Relaxed structures: In0.125Ga0.875Sb/Al0.9375Ga0.0625Sb on InAs(001)

Each layer is strained to the substrate's lattice, and an alloy is one quasirandom cell.

A superlattice of the two layers (Al23Ga21In4Sb48), relaxed in r2SCAN:
96
Lattice="8.6069 0 0 0 8.6069 0 0 0 37.4048" pbc="T T T"
Ga 0.026 4.328 0.764
Ga 4.282 4.323 0.773
In 0.026 8.592 0.764
Ga 4.273 8.588 0.774
Sb 6.46 4.392 2.259
Sb 6.367 8.511 2.339
Sb 2.234 0.001 2.438
Sb 2.153 4.307 2.353
Ga 2.174 2.174 3.934
In 6.45 2.168 3.913
Ga 2.168 6.436 3.934
Ga 6.438 6.431 3.924
Sb 0.087 2.15 5.537
Sb 4.305 6.438 5.485
Sb 8.605 6.453 5.46
Sb 4.23 2.159 5.558
Ga 0.014 4.318 7.036
Ga 4.294 4.315 7.038
Ga 0.014 8.589 7.04
Ga 4.292 8.587 7.042
Sb 6.443 4.303 8.55
Sb 2.167 4.316 8.568
Sb 2.153 8.593 8.593
Sb 6.456 8.606 8.573
Ga 2.171 2.168 10.103
Ga 6.437 2.167 10.103
Ga 2.172 6.439 10.103
Ga 6.435 6.439 10.102
Sb 0.001 2.234 11.601
Sb 0.012 6.374 11.581
Sb 4.303 2.149 11.681
Sb 4.29 6.454 11.662
Ga 0.022 4.318 13.206
Ga 4.291 4.314 13.211
In 0.022 8.596 13.225
Ga 4.284 8.593 13.217
Sb 6.46 4.383 14.708
Sb 2.157 4.302 14.786
Sb 6.363 8.518 14.801
Sb 2.244 0.004 14.881
Ga 2.179 2.177 16.376
In 6.441 2.174 16.381
Ga 2.174 6.431 16.366
Ga 6.434 6.425 16.367
Sb 4.303 6.426 17.934
Sb 0.002 6.45 17.888
Sb 0.097 2.154 17.983
Sb 4.216 2.174 18.028
Al 0.02 4.325 19.492
Al 4.284 4.324 19.546
Al 0.021 8.583 19.485
Al 4.285 8.582 19.496
Sb 6.469 4.306 21.048
Sb 6.459 8.604 21.028
Sb 2.138 4.326 21.093
Sb 2.149 8.582 21.073
Al 2.147 2.147 22.61
Al 6.458 2.147 22.596
Al 6.459 6.46 22.601
Al 2.147 6.459 22.653
Sb 4.308 2.152 24.16
Sb 8.6 2.15 24.166
Sb 4.316 6.457 24.173
Sb 8.593 6.458 24.18
Al 4.308 0.002 25.723
Al 8.6 0.002 25.725
Al 4.308 4.303 25.724
Al 8.6 4.303 25.725
Sb 2.148 0.002 27.269
Sb 2.15 4.304 27.274
Sb 6.454 4.309 27.287
Sb 6.456 8.605 27.282
Al 2.146 2.15 28.827
Al 6.457 2.15 28.831
Al 2.146 6.46 28.825
Ga 6.457 6.462 28.827
Sb 4.303 2.14 30.369
Sb 8.603 2.151 30.388
Sb 4.309 6.469 30.366
Sb 8.597 6.46 30.384
Al 4.309 0.003 31.941
Al 8.597 0.003 31.948
Al 4.309 4.303 31.892
Al 8.596 4.304 31.939
Sb 2.153 0.012 33.494
Sb 6.45 0.004 33.519
Sb 2.174 4.295 33.45
Sb 6.427 4.303 33.478
Al 2.172 2.173 35.048
Al 2.172 6.438 35.002
Al 6.43 2.172 35.062
Al 6.429 6.439 35.053
Sb 0.022 6.37 36.519
Sb 0.003 2.245 36.562
Sb 4.273 6.455 36.614
Sb 4.296 2.153 36.655
